Relaxed structures from a DFT study of CH3NHCCH2 adsorbed on Ru(0001)

They can include metastable forms and reference structures, such as a clean host or a free molecule. Learned potentials proposed many of the starting structures, and made any amorphous part.

A slab (C3H6NRu64), relaxed in rev-vdW-DF2 with the first 32 atoms held:
74
Lattice="10.8425 0 0 -5.4212 9.3898 0 0 0 25" pbc="T T F"
Ru 0 1.565 6
Ru 2.711 1.565 6
Ru 5.421 1.565 6
Ru 8.132 1.565 6
Ru -1.355 3.912 6
Ru 1.355 3.912 6
Ru 4.066 3.912 6
Ru 6.777 3.912 6
Ru -2.711 6.26 6
Ru 0 6.26 6
Ru 2.711 6.26 6
Ru 5.421 6.26 6
Ru -4.066 8.607 6
Ru -1.355 8.607 6
Ru 1.355 8.607 6
Ru 4.066 8.607 6
Ru 1.355 0.783 8.138
Ru 4.066 0.783 8.138
Ru 6.777 0.783 8.138
Ru 9.487 0.783 8.138
Ru 0 3.13 8.138
Ru 2.711 3.13 8.138
Ru 5.421 3.13 8.138
Ru 8.132 3.13 8.138
Ru -1.355 5.477 8.138
Ru 1.355 5.477 8.138
Ru 4.066 5.477 8.138
Ru 6.777 5.477 8.138
Ru -2.711 7.825 8.138
Ru 0 7.825 8.138
Ru 2.711 7.825 8.138
Ru 5.421 7.825 8.138
Ru 0.006 1.56 10.27
Ru 2.709 1.565 10.274
Ru 5.439 1.56 10.271
Ru 8.139 1.567 10.259
Ru -1.353 3.91 10.275
Ru 1.366 3.904 10.269
Ru 4.072 3.911 10.274
Ru 6.785 3.909 10.266
Ru -2.703 6.259 10.268
Ru -0.002 6.251 10.251
Ru 2.716 6.256 10.269
Ru 5.426 6.259 10.264
Ru -4.059 8.601 10.276
Ru -1.351 8.595 10.264
Ru 1.353 8.599 10.258
Ru 4.077 8.606 10.264
Ru 1.34 0.777 12.333
Ru 4.042 0.813 12.322
Ru 9.512 0.802 12.32
Ru -0.003 3.129 12.334
Ru 2.71 3.138 12.331
Ru 8.141 3.138 12.331
Ru 5.415 3.161 12.327
Ru 1.35 5.437 12.316
Ru -1.347 5.485 12.336
Ru 4.075 5.468 12.327
Ru 6.774 5.483 12.334
Ru -2.711 7.818 12.335
Ru 5.436 7.822 12.329
Ru 6.755 0.815 12.389
Ru -0.025 7.807 12.4
Ru 2.733 7.814 12.362
C 0.94 8.653 14.002
C 6.023 0.564 14.467
H 4.948 0.807 14.546
N 2.147 7.995 14.455
H 1.937 7.025 14.713
H 8.781 0.221 15.069
H 6.622 1.088 15.221
C 3.02 8.638 15.454
H 3.899 7.998 15.602
H 2.487 8.78 16.408

A slab (C3H6NRu64), relaxed in rev-vdW-DF2 with the first 32 atoms held:
74
Lattice="10.8425 0 0 -5.4212 9.3898 0 0 0 25" pbc="T T F"
Ru 0 1.565 6
Ru 2.711 1.565 6
Ru 5.421 1.565 6
Ru 8.132 1.565 6
Ru -1.355 3.912 6
Ru 1.355 3.912 6
Ru 4.066 3.912 6
Ru 6.777 3.912 6
Ru -2.711 6.26 6
Ru 0 6.26 6
Ru 2.711 6.26 6
Ru 5.421 6.26 6
Ru -4.066 8.607 6
Ru -1.355 8.607 6
Ru 1.355 8.607 6
Ru 4.066 8.607 6
Ru 1.355 0.783 8.138
Ru 4.066 0.783 8.138
Ru 6.777 0.783 8.138
Ru 9.487 0.783 8.138
Ru 0 3.13 8.138
Ru 2.711 3.13 8.138
Ru 5.421 3.13 8.138
Ru 8.132 3.13 8.138
Ru -1.355 5.477 8.138
Ru 1.355 5.477 8.138
Ru 4.066 5.477 8.138
Ru 6.777 5.477 8.138
Ru -2.711 7.825 8.138
Ru 0 7.825 8.138
Ru 2.711 7.825 8.138
Ru 5.421 7.825 8.138
Ru 5.417 6.264 10.238
Ru 0.005 1.564 10.267
Ru 2.721 1.558 10.267
Ru 5.432 1.561 10.266
Ru 8.145 1.556 10.265
Ru -1.343 3.905 10.26
Ru 1.362 3.908 10.268
Ru 4.078 3.909 10.278
Ru 6.791 3.917 10.269
Ru 2.718 6.249 10.275
Ru -2.713 6.257 10.265
Ru 0.021 6.258 10.267
Ru -4.059 8.595 10.274
Ru -1.347 8.599 10.265
Ru 1.357 8.605 10.276
Ru 4.079 8.604 10.273
Ru 6.779 0.749 12.324
Ru 1.358 0.785 12.332
Ru 4.07 0.775 12.328
Ru 9.506 0.768 12.331
Ru 0.036 3.101 12.326
Ru 2.7 3.119 12.334
Ru 5.386 3.119 12.328
Ru 1.385 5.47 12.332
Ru 4.079 5.472 12.329
Ru 0.019 7.836 12.325
Ru 2.714 7.821 12.331
Ru 5.429 7.812 12.33
Ru -2.712 7.86 12.326
Ru 8.115 3.095 12.395
Ru -1.325 5.49 12.353
Ru 6.784 5.472 12.403
C 7.769 4.66 14.02
N -1.84 5.309 14.439
C 7.514 3.357 14.523
H 6.472 3.032 14.645
H -2.69 7.208 14.797
H -1.208 4.64 14.903
H 8.2 2.903 15.253
C -2.002 6.503 15.293
H -1.024 6.982 15.425
H -2.433 6.22 16.268

A slab (C3H6NRu64), relaxed in rev-vdW-DF2 with the first 32 atoms held:
74
Lattice="10.8425 0 0 -5.4212 9.3898 0 0 0 25" pbc="T T F"
Ru 0 1.565 6
Ru 2.711 1.565 6
Ru 5.421 1.565 6
Ru 8.132 1.565 6
Ru -1.355 3.912 6
Ru 1.355 3.912 6
Ru 4.066 3.912 6
Ru 6.777 3.912 6
Ru -2.711 6.26 6
Ru 0 6.26 6
Ru 2.711 6.26 6
Ru 5.421 6.26 6
Ru -4.066 8.607 6
Ru -1.355 8.607 6
Ru 1.355 8.607 6
Ru 4.066 8.607 6
Ru 1.355 0.783 8.138
Ru 4.066 0.783 8.138
Ru 6.777 0.783 8.138
Ru 9.487 0.783 8.138
Ru 0 3.13 8.138
Ru 2.711 3.13 8.138
Ru 5.421 3.13 8.138
Ru 8.132 3.13 8.138
Ru -1.355 5.477 8.138
Ru 1.355 5.477 8.138
Ru 4.066 5.477 8.138
Ru 6.777 5.477 8.138
Ru -2.711 7.825 8.138
Ru 0 7.825 8.138
Ru 2.711 7.825 8.138
Ru 5.421 7.825 8.138
Ru 0.004 6.24 10.236
Ru 0.008 1.558 10.277
Ru 2.708 1.572 10.268
Ru 5.43 1.57 10.261
Ru 8.138 1.569 10.266
Ru -1.352 3.91 10.271
Ru 1.369 3.912 10.275
Ru 4.074 3.908 10.269
Ru 6.783 3.905 10.267
Ru -2.697 6.26 10.268
Ru 2.714 6.262 10.28
Ru 5.428 6.26 10.268
Ru -4.056 8.606 10.265
Ru -1.343 8.595 10.267
Ru 1.351 8.606 10.265
Ru 4.071 8.607 10.268
Ru 1.342 0.781 12.328
Ru 9.518 0.799 12.323
Ru 0.007 3.128 12.331
Ru 8.141 3.148 12.332
Ru 2.704 3.154 12.33
Ru 5.434 3.17 12.328
Ru -1.349 5.49 12.33
Ru 1.356 5.487 12.329
Ru 4.08 5.469 12.334
Ru 6.776 5.478 12.333
Ru -2.742 7.794 12.323
Ru 2.735 7.795 12.329
Ru 5.434 7.83 12.332
Ru 4.051 0.801 12.35
Ru 6.82 0.78 12.387
Ru 0.001 7.83 12.402
C 0.192 9.07 14.032
C 6.888 0.102 14.5
N 4.421 0.371 14.459
H 2.245 8.719 14.595
H -1.743 9.082 14.663
H 5.134 2.244 15.12
H 6.997 0.902 15.241
C 4.479 1.436 15.475
H 3.468 1.842 15.599
H 4.853 1.044 16.435
